Relaxed surfaces of Li2O (P-6)

Miller indices refer to the conventional cell with roughly a = 7.8 Å, c = 3.1 Å. A slab's termination, or an adsorbate's site, needn't be the most stable one. Unless it was free, the lattice is the bulk crystal's, which may come from another functional.

A (10-10) slab (28 Li and 14 O atoms), relaxed in r2SCAN with the first 17 atoms held:
42
Lattice="3.0799 0 0 0 7.8067 0 0 0 27.1417" pbc="T T F"
O 0 3.903 11.097
Li 1.54 7.201 11.423
O 1.54 1.24 11.922
Li 0 5.639 11.871
Li 0 2.366 12.213
Li 1.54 4.017 12.547
O 1.54 5.949 12.991
Li 0 0 13.351
Li 1.54 1.973 13.791
O 0 3.14 13.952
Li 0 5.034 14.016
Li 1.54 6.439 14.839
O 1.54 0.618 15.139
Li 0 1.962 15.42
Li 1.54 3.903 15.604
O 0 5.717 15.77
Li 0 7.609 15.968
Li 1.54 7.142 6.439
O 0 6.846 7.211
Li 0 5.001 7.453
Li 1.54 2.421 8.177
O 1.54 4.376 8.365
Li 0 0.139 8.659
Li 1.54 6.267 8.688
O 0 1.865 9.089
Li 0 3.716 9.215
Li 1.54 4.928 10.326
O 0 6.76 10.27
Li 1.54 2.516 10.424
Li 0 0.809 10.688
Li 1.54 1.397 16.975
O 0 2.732 17.109
Li 1.54 6.44 17.236
Li 0 4.626 17.344
O 0 7.689 18.008
Li 1.54 3.32 18.431
O 1.54 5.121 18.516
Li 0 1.63 18.634
Li 0 5.915 19.02
Li 1.54 0.105 19.069
O 1.54 1.887 19.789
Li 0 2.26 20.647

A (10-10) slab (28 Li and 14 O atoms), relaxed in r2SCAN with the first 15 atoms held:
42
Lattice="3.0799 0 0 0 7.8067 0 0 0 26.7579" pbc="T T F"
Li 0 5.639 10.823
O 1.54 1.24 10.873
Li 0 2.366 11.165
Li 1.54 4.017 11.498
O 1.54 5.949 11.943
Li 0 0 12.302
Li 1.54 1.973 12.742
O 0 3.14 12.903
Li 0 5.034 12.967
Li 1.54 6.439 13.791
O 1.54 0.618 14.091
Li 0 1.962 14.372
Li 1.54 3.903 14.556
O 0 5.717 14.721
Li 0 7.609 14.92
Li 0 5.047 6.588
Li 1.54 2.422 7.033
O 1.54 4.373 7.227
O 0 1.681 7.878
Li 1.54 0.291 8.072
Li 0 3.65 8.196
Li 1.54 5.525 8.831
O 0 6.829 9.262
Li 1.54 2.774 9.545
Li 0 0.867 9.636
O 0 3.842 10.066
Li 1.54 7.202 10.414
Li 1.54 1.154 15.985
O 0 2.876 16.028
Li 0 4.796 16.316
Li 1.54 6.548 16.332
O 0 0.007 16.85
Li 1.54 3.303 17.013
Li 0 1.747 17.544
O 1.54 5.098 17.664
Li 0 6.278 18.193
Li 1.54 0.225 18.391
Li 0 3.905 18.593
O 1.54 2.228 18.68
Li 0 1.524 19.705
O 0 7.452 19.753
Li 1.54 6.971 20.45

A (11-20) slab (42 Li and 21 O atoms), relaxed in r2SCAN with the first 26 atoms held:
63
Lattice="3.0799 0 0 0 13.5216 0 0 0 25.9675" pbc="T T F"
Li 1.54 1.449 10.82
O 0 0 10.933
Li 1.54 4.507 10.933
Li 0 9.014 10.933
Li 0 11.632 11.131
Li 1.54 7.086 11.539
O 0 2.854 11.697
O 0 5.995 11.983
Li 1.54 12.895 12.245
Li 1.54 10.503 12.301
Li 0 1.116 12.471
O 1.54 8.655 12.791
Li 1.54 2.693 12.864
Li 0 4.323 12.874
O 0 11.433 13.024
Li 0 7.535 13.101
O 1.54 0.825 13.597
Li 1.54 5.938 13.638
Li 0 9.679 13.707
Li 0 13.041 14.026
O 1.54 4.042 14.219
Li 1.54 8.21 14.723
Li 0 2.254 14.837
O 0 6.761 14.837
Li 1.54 11.268 14.837
Li 0 4.871 15.034
Li 1.54 9.957 6.973
Li 1.54 13.119 7.353
O 0 9.483 7.814
O 0 12.723 8.088
Li 1.54 3.597 8.271
Li 0 7.81 8.471
Li 1.54 5.741 8.598
Li 0 0.924 8.885
O 0 4.771 8.896
Li 0 11.076 8.899
O 1.54 2.005 9.038
Li 1.54 9.323 9.041
O 1.54 7.399 9.575
Li 1.54 12.853 9.718
Li 0 2.891 9.793
Li 0 6.291 10.123
O 1.54 10.653 10.35
Li 1.54 0.341 15.513
O 0 9.572 15.597
O 0 12.735 15.94
Li 1.54 3.794 16.248
Li 1.54 6.054 16.235
Li 0 7.796 16.341
Li 1.54 9.424 16.678
O 1.54 1.941 16.752
Li 0 11.049 16.78
O 0 4.729 16.899
Li 0 0.771 17.197
Li 0 2.937 17.485
O 1.54 7.591 17.55
Li 1.54 12.571 17.593
Li 0 6.273 17.981
O 1.54 10.634 18.111
Li 0 8.962 18.331
O 0 13.291 18.842
Li 0 11.437 19.013
Li 1.54 0.371 19.453

A (11-21) slab (70 Li and 35 O atoms), relaxed in r2SCAN with the first 37 atoms held:
105
Lattice="8.3923 0 0 -2.5007 8.011 0 0 0 26.0636" pbc="T T F"
O -0.208 1.11 11.012
Li 4.046 4.113 11.038
O -0.394 4.282 11.044
O 5.335 5.962 11.221
O 5.303 2.622 11.397
Li 0.646 2.762 11.524
Li 1.711 4.773 11.71
Li 6.267 4.407 11.773
Li -0.805 6.513 11.78
O 2.971 0.515 11.866
Li 3.575 6.167 11.914
Li 5.228 7.658 12.155
Li 1.566 7.054 12.289
Li 1.209 0.834 12.487
Li 4.622 1.189 12.627
Li 2.72 2.641 12.593
O 3.382 7.795 12.931
Li 7.022 1.94 12.989
Li -0.242 4.217 12.976
O 3.391 4.611 12.989
Li 4.821 3.366 13.111
O 0.923 2.646 13.43
Li 5.176 5.65 13.455
O 0.736 5.819 13.462
O -1.927 7.499 13.639
O 6.433 4.159 13.815
Li 1.777 4.299 13.941
Li 2.841 6.31 14.128
Li 2.826 0.039 14.198
Li -0.994 5.944 14.191
O 4.101 2.052 14.284
Li 4.705 7.704 14.332
Li 0.467 1.184 14.573
Li 5.197 0.58 14.707
Li 2.34 2.37 14.904
Li 5.752 2.726 15.045
Li 3.851 4.178 15.01
O 6.409 5.791 7.129
Li 2.61 4.442 7.22
Li -0.292 5.553 7.431
Li 0.092 2.871 7.484
Li 5.892 4.111 7.539
Li 4.707 6.035 7.527
Li -2.05 7.518 7.794
Li 5.882 1.118 8.019
O 1.051 4.526 8.075
O 1.147 1.479 8.22
Li 2.539 0.252 8.277
O 4.052 4.374 8.376
O 6.777 2.707 8.484
O 4.428 7.584 8.611
Li 2.744 2.44 8.654
O 4.148 0.999 8.944
Li 7.846 1.222 8.978
Li 2.607 7.372 9.008
Li 5.01 2.82 9.173
Li 0.676 3.281 9.449
Li 2.469 4.613 9.381
O -0.679 6.994 9.551
Li -1.639 5.352 9.703
Li 0.54 5.556 9.743
Li 4.183 6.021 9.688
Li 5.884 7.404 10.085
Li 1.554 1.03 10.187
Li 0.907 7.656 10.295
Li 6.981 2.794 10.427
O 2.265 6.208 10.447
O 2.309 3.086 10.516
Li 3.7 1.802 10.692
Li 6.133 0.74 11.006
O 7.001 1.263 15.294
O 4.533 6.107 15.342
Li 0.913 5.726 15.43
Li 6.026 4.89 15.555
Li 0.126 3.584 15.755
O 2.065 4.147 15.773
O 1.909 7.354 15.785
O 1.796 0.851 15.915
Li -1.922 7.188 15.907
O -0.801 5.686 16.236
Li 2.862 5.802 16.343
Li 3.587 1.477 16.44
Li 4.101 7.777 16.514
Li 0.235 7.307 16.618
Li 0.124 1.182 16.692
O 5.394 3.712 16.867
Li 6.503 2.119 16.972
Li 4.965 5.776 17.273
Li 1.609 3.096 17.403
Li -1.229 4.236 17.428
O -0.188 2.758 17.568
Li 3.544 4.044 17.612
Li 2.209 7.53 17.675
O 5.744 7.634 17.822
Li 1.928 0.878 18.07
O 3.256 5.877 18.138
O 3.106 2.318 18.219
Li -1.139 6.665 18.213
Li 4.921 2.584 18.32
O 5.76 0.944 18.427
O 0.514 7.341 18.547
Li 7.594 1.368 18.694
Li 4.155 7.315 18.839
Li 1.595 5.882 18.905
Li 3.896 0.871 19.165

A (12-31) slab (84 Li and 42 O atoms), relaxed in r2SCAN with the first 42 atoms held:
126
Lattice="8.3923 0 0 -1.3704 9.8493 0 0 0 25.1046" pbc="T T F"
O 2.971 2.004 10.963
O 3.391 6.25 11.046
O 6.466 9.21 10.968
Li 2.72 4.244 11.146
Li -0.242 5.865 11.131
Li 5.176 7.372 11.244
O 0.736 7.538 11.208
Li 1.695 0.031 11.374
Li 7.729 1.233 11.457
Li 1.209 2.465 11.487
Li 4.622 2.844 11.535
Li 4.821 5.074 11.47
Li 4.705 9.578 11.589
Li 4.066 0.681 11.734
Li 7.022 3.662 11.702
Li 2.841 8.177 11.733
Li -0.994 7.838 11.885
O 0.923 4.454 11.956
O 6.433 6.015 11.958
Li 1.777 6.182 12.046
O 5.882 1.557 12.175
O 0.574 1.444 12.934
O 4.101 4.087 12.93
O 4.521 8.334 13.013
Li 3.851 6.327 13.112
Li 0.888 7.949 13.097
Li 6.307 9.455 13.21
O 1.867 9.621 13.175
Li 2.826 2.115 13.341
Li 0.467 3.317 13.423
Li 5.952 7.157 13.437
Li 2.34 4.549 13.453
Li 5.752 4.928 13.502
Li 7.206 1.812 13.556
Li 5.342 0.411 13.7
Li 5.197 2.765 13.701
Li -0.24 5.745 13.669
Li 1.506 0.072 13.851
O 2.053 6.538 13.923
O -0.828 8.099 13.925
Li 2.907 8.266 14.013
O 7.013 3.641 14.141
Li 5.558 4.338 6.136
Li 0.013 3.048 6.281
O 3.997 4.664 6.956
Li 5.849 1.563 7.079
O 1.202 1.977 7.102
Li 2.956 2.992 7.092
O 6.732 3.231 7.058
O -0.797 7.956 7.069
Li 0.928 7.624 7.219
Li -0.841 9.79 7.279
Li 4.064 6.491 7.422
Li 5.89 8.331 7.443
Li 2.549 0.806 7.618
Li 2.315 5.156 7.649
Li 7.845 1.922 7.986
Li 5.053 3.489 8.025
Li 7.095 6.465 7.954
O 6.948 0.265 8.06
O 4.176 1.678 8.066
O 2.352 7.026 8.171
Li 5.101 0.079 8.502
Li 7.162 3.937 8.817
O 5.31 7.058 8.823
Li 1.465 2.393 8.981
O 0.436 9.761 9.137
O 2.262 4.146 9.222
Li 3.865 5.219 9.335
O -0.446 5.521 9.321
Li 0.049 0.469 9.52
Li 3.632 2.922 9.498
Li 1.434 6.039 9.489
Li 3.586 7.412 9.516
Li 5.347 8.87 9.493
Li -0.515 8.119 9.551
Li 1.674 8.401 9.611
Li 3.363 0.762 9.659
Li 6.145 2.053 9.92
Li 6.205 5.717 9.881
O -0.305 2.386 9.979
O 5.316 3.86 10.013
Li 0.591 4.111 10.02
O 3.375 9.263 10.243
Li 3.745 3.838 14.88
Li 3.408 0.311 14.965
O 6.989 0.613 15.002
O 1.765 3.588 15.001
O 5.269 6.168 14.999
Li 4.974 8.454 15.106
Li 0.459 1.636 15.151
O 4.343 1.986 15.155
Li 1.447 5.641 15.419
Li 3.418 6.691 15.419
Li -1.274 9.254 15.409
Li 6.496 2.393 15.622
Li 6.385 4.81 15.646
Li 6.96 7.042 15.553
Li 0.022 3.838 15.67
O 1.694 0.373 15.806
O 3.215 8.608 15.881
Li 5.272 0.506 16.027
Li 2.578 2.016 15.995
Li 1.227 8.471 16.017
O -0.29 5.613 16.414
Li 2.156 4.029 16.806
Li 4.779 5.709 16.806
Li 7.391 0.738 16.917
Li 4.576 2.55 16.964
O 6.448 8.521 17.006
O 8.005 2.596 17.106
O 2.883 5.717 17.074
O 5.545 4.107 17.426
Li 2.662 7.648 17.444
Li -0.197 9.319 17.423
Li 7.36 4.357 17.563
Li 1.138 6.17 17.612
Li 4.76 8.974 17.589
Li -0.794 7.247 17.664
O 5.58 0.921 17.791
O 2.881 2.617 17.834
O 0.916 7.953 17.836
Li 1.137 2.205 17.948
Li 6.415 2.475 18.159
Li 3.822 4.241 18.224
Li 3.817 1.006 18.314
